Relaxed crystal structures

ZnAs (Pbca), relaxed in HSEsol:
{"group": "Pbca", "cell": {"a": 5.609, "b": 7.218, "c": 7.514}, "sites": [["Zn", "8c", 0.0372, 0.1168, 0.1341], ["As", "8c", 0.1374, 0.5733, 0.899]]}

ZnP (Pbca), relaxed in r2SCAN:
{"group": "Pbca", "cell": {"a": 5.404, "b": 6.97, "c": 7.292}, "sites": [["Zn", "8c", 0.0305, 0.1186, 0.1359], ["P", "8c", 0.1309, 0.5675, 0.9052]]}
